Relaxed structures: In0.25Al0.1875Ga0.5625As/In0.5625Al0.4375As0.375P0.625 on GaAs(001)

Each layer is strained to the substrate's lattice, and an alloy is one quasirandom cell.

A superlattice of the two layers (Al14As31Ga12In22P17), relaxed in r2SCAN:
96
Lattice="7.9917 0 0 0 7.9917 0 0 0 35.263" pbc="T T T"
Ga 7.971 4.036 0.726
In 7.978 7.947 0.71
Ga 4.013 4.037 0.804
In 4.013 7.948 0.786
As 1.965 4.088 2.144
As 6.027 4.025 2.229
As 1.975 7.885 2.337
As 6.019 7.981 2.414
In 1.962 2.047 3.731
Al 6.024 2.051 3.71
Ga 1.958 5.93 3.738
Al 6.015 5.952 3.743
As 3.987 5.884 5.099
As 4.095 2.1 5.169
As 7.984 5.977 5.209
As 7.888 1.998 5.28
Ga 4.004 4.009 6.638
Ga 7.977 4.004 6.65
In 4.004 7.97 6.64
Ga 7.976 7.968 6.669
As 1.994 3.993 8.04
As 5.99 4.001 8.057
As 1.908 -0.001 8.168
As 6.079 7.98 8.19
Ga 1.973 2.043 9.521
Al 6.01 2.041 9.518
Ga 1.973 5.947 9.517
Ga 6.009 5.942 9.512
As 3.995 2.086 10.897
As 4.004 5.911 10.883
As 7.974 5.897 10.937
As 7.984 2.098 10.953
Ga 4.006 4.008 12.395
In 4.022 7.986 12.424
Ga 7.974 4.008 12.451
In 7.961 7.984 12.474
As 2.011 4.075 13.805
As 5.973 3.989 13.884
As 2.021 7.902 14.021
As 5.965 0.024 14.128
In 2.024 2.057 15.43
Al 5.963 2.072 15.441
Ga 2.024 5.928 15.394
Al 5.969 5.937 15.382
As 7.986 5.947 16.738
As 4.005 5.862 16.838
As 7.898 2.034 16.888
As 4.085 2.128 16.988
In 4.029 7.947 18.396
In 7.963 7.939 18.397
In 0.004 4.045 18.49
Al 4.004 4.045 18.467
P 5.884 4.03 19.871
P 2.117 4.116 19.895
As 1.998 7.884 20.006
P 5.997 7.972 19.956
In 5.962 2.029 21.409
In 2.029 2.081 21.393
Al 2.031 5.913 21.43
In 5.966 5.973 21.465
P 0.119 5.866 22.824
P 0.013 2.117 22.89
P 3.878 5.976 22.918
P 3.98 2.009 22.982
Al 3.941 7.979 24.217
Al 0.013 4.007 24.279
Al 3.993 4.005 24.264
In 0.088 7.974 24.254
P 5.987 4.012 25.52
As 5.887 7.984 25.623
As 2.017 3.994 25.731
As 2.147 0.003 25.853
Al 2.078 2.037 27.206
In 5.917 2.078 27.15
In 5.915 5.92 27.156
Al 2.08 5.957 27.201
As 0.092 2.002 28.58
As 0.086 5.997 28.562
P 3.895 2.122 28.703
P 3.903 5.875 28.689
Al 3.941 4.009 30.138
In 3.97 7.987 30.102
In 0.058 4.01 30.193
In 0.009 7.985 30.198
P 5.88 3.984 31.473
P 5.959 0.019 31.644
P 2.119 4.093 31.658
As 2.023 7.895 31.822
In 5.952 2.066 33.112
In 5.955 5.935 33.061
In 2.03 2.094 33.2
Al 2.031 5.887 33.19
P 0.054 5.869 34.502
P 7.962 2.111 34.642
P 3.938 5.879 34.589
P 4.019 2.106 34.73
